Relaxed structures from a DFT study of W at the (20-21)[1-210] symmetric tilt grain boundary in hcp Ru

They can include metastable forms and reference structures, such as a clean host or a free molecule. Learned potentials proposed many of the starting structures, and made any amorphous part.

A bicrystal and its third vector (Ru131W), relaxed in r2SCAN:
132
Lattice="8.1123 0 -0.0001 -4.0562 8.8405 -0.0004 -0.0002 -0.0013 25.0871" pbc="T T T"
Ru 1.351 1.644 0
Ru 4.055 1.644 0
Ru 6.759 1.644 0
Ru -1.354 8.218 0
Ru 1.351 8.218 0
Ru 4.055 8.218 0
Ru -1.354 4.109 1.175
Ru 1.351 4.109 1.174
Ru 4.055 4.109 1.175
Ru -2.706 6.349 1.33
Ru -0.001 6.349 1.33
Ru 2.704 6.349 1.33
Ru 1.35 0.001 2.204
Ru 4.055 0 2.203
Ru 6.759 0.001 2.204
Ru -0.001 2.246 2.37
Ru 2.703 2.245 2.369
Ru 5.407 2.245 2.369
Ru -0.001 4.712 3.386
Ru 2.701 4.712 3.386
Ru 5.409 4.712 3.386
Ru -1.353 6.994 3.519
Ru 1.351 6.994 3.519
Ru 4.055 6.993 3.522
Ru -0.001 0.611 4.483
Ru 2.703 0.611 4.482
Ru 5.407 0.611 4.482
Ru 1.35 2.861 4.663
Ru 4.055 2.862 4.665
Ru 6.759 2.861 4.663
Ru -1.354 5.347 5.612
Ru 1.351 5.347 5.612
Ru 4.055 5.35 5.618
Ru -2.706 7.609 5.805
Ru -0.001 7.61 5.811
Ru 2.703 7.609 5.805
Ru 1.349 1.226 6.728
Ru 4.055 1.227 6.73
Ru 6.76 1.226 6.728
Ru -0.001 3.488 6.924
Ru 2.704 3.486 6.918
Ru 5.406 3.486 6.918
Ru -2.706 5.973 7.869
Ru -0.001 5.975 7.875
Ru 2.704 5.973 7.869
Ru -1.354 8.227 8.057
Ru 1.351 8.227 8.057
Ru 4.055 8.224 8.057
Ru -0.001 1.838 9.019
Ru 2.7 1.847 9.016
Ru 5.409 1.847 9.016
Ru -1.354 4.117 9.147
Ru 1.352 4.117 9.147
Ru 4.055 4.125 9.153
Ru -1.361 6.583 10.157
Ru 1.358 6.583 10.156
Ru 4.055 6.587 10.17
Ru -2.705 8.831 10.343
Ru -0.001 8.827 10.337
Ru 2.702 8.831 10.343
Ru 1.348 2.488 11.201
Ru 4.055 2.486 11.202
Ru 6.761 2.488 11.201
Ru -0.001 4.725 11.36
Ru 2.701 4.727 11.367
Ru 5.409 4.726 11.367
Ru -0.002 0.623 12.544
Ru 2.698 0.654 12.543
Ru 5.412 0.654 12.543
Ru -2.68 7.195 12.543
W -0.002 7.185 12.544
Ru 2.676 7.195 12.543
Ru -0.002 4.722 13.726
Ru 2.7 4.724 13.718
Ru 5.408 4.724 13.718
Ru 1.348 2.486 13.887
Ru 4.054 2.484 13.886
Ru 6.761 2.486 13.887
Ru -2.705 8.829 14.744
Ru -0.002 8.825 14.75
Ru 2.702 8.829 14.744
Ru -1.361 6.58 14.93
Ru 1.358 6.58 14.93
Ru 4.054 6.584 14.916
Ru -1.355 4.115 15.94
Ru 1.351 4.115 15.94
Ru 4.054 4.123 15.934
Ru -0.002 1.835 16.069
Ru 2.7 1.845 16.071
Ru 5.409 1.845 16.071
Ru -1.354 8.225 17.03
Ru 1.35 8.225 17.03
Ru 4.054 8.222 17.03
Ru -2.707 5.971 17.218
Ru -0.002 5.973 17.212
Ru 2.703 5.971 17.218
Ru -0.002 3.485 18.163
Ru 2.703 3.484 18.169
Ru 5.405 3.484 18.169
Ru 1.349 1.224 18.359
Ru 4.054 1.225 18.357
Ru 6.76 1.224 18.359
Ru -2.706 7.607 19.282
Ru -0.002 7.608 19.276
Ru 2.703 7.607 19.282
Ru -1.354 5.345 19.475
Ru 1.351 5.345 19.475
Ru 4.054 5.348 19.469
Ru 1.35 2.859 20.424
Ru 4.054 2.86 20.422
Ru 6.759 2.859 20.424
Ru -0.002 0.609 20.604
Ru 2.702 0.609 20.605
Ru 5.406 0.609 20.605
Ru -1.354 6.992 21.568
Ru 1.35 6.992 21.568
Ru 4.054 6.991 21.565
Ru -0.002 4.71 21.701
Ru 2.7 4.71 21.701
Ru 5.408 4.71 21.701
Ru -0.002 2.244 22.717
Ru 2.702 2.243 22.718
Ru 5.406 2.243 22.718
Ru 1.35 -0.001 22.883
Ru 4.054 -0.002 22.884
Ru 6.759 -0.001 22.883
Ru -2.707 6.347 23.756
Ru -0.002 6.347 23.757
Ru 2.703 6.347 23.756
Ru -1.354 4.107 23.913
Ru 1.351 4.107 23.913
Ru 4.054 4.107 23.912

A bicrystal and its third vector (Ru43W), relaxed in r2SCAN:
44
Lattice="2.7041 0 0 -1.352 8.8405 -0.0005 0.0001 -0.0013 25.1091" pbc="T T T"
Ru 1.352 1.644 0
Ru 1.352 8.22 0
Ru 1.352 4.111 1.175
Ru 0 6.352 1.33
Ru 1.352 0.003 2.205
Ru 0 2.247 2.369
Ru 0 4.716 3.389
Ru 1.352 6.997 3.52
Ru 0 0.612 4.487
Ru 1.352 2.863 4.661
Ru 1.352 5.354 5.615
Ru 0 7.613 5.805
Ru 1.352 1.232 6.732
Ru 0 3.49 6.914
Ru 0 5.978 7.873
Ru 1.352 8.229 8.064
Ru 0 1.853 9.017
Ru 1.352 4.117 9.142
Ru 1.352 6.574 10.163
Ru 0 8.826 10.347
Ru 1.352 2.49 11.194
Ru 0 4.718 11.378
Ru 0 0.695 12.555
W 0 7.209 12.555
Ru 0 4.715 13.73
Ru 1.352 2.488 13.917
Ru 0 8.824 14.762
Ru 1.352 6.571 14.945
Ru 1.352 4.115 15.968
Ru 0 1.851 16.093
Ru 1.352 8.226 17.045
Ru 0 5.976 17.236
Ru 0 3.487 18.195
Ru 1.352 1.229 18.378
Ru 0 7.61 19.305
Ru 1.352 5.351 19.495
Ru 1.352 2.86 20.448
Ru 0 0.609 20.622
Ru 1.352 6.995 21.589
Ru 0 4.712 21.719
Ru 0 2.245 22.741
Ru 1.352 0 22.904
Ru -0.001 6.349 23.779
Ru 1.352 4.109 23.935
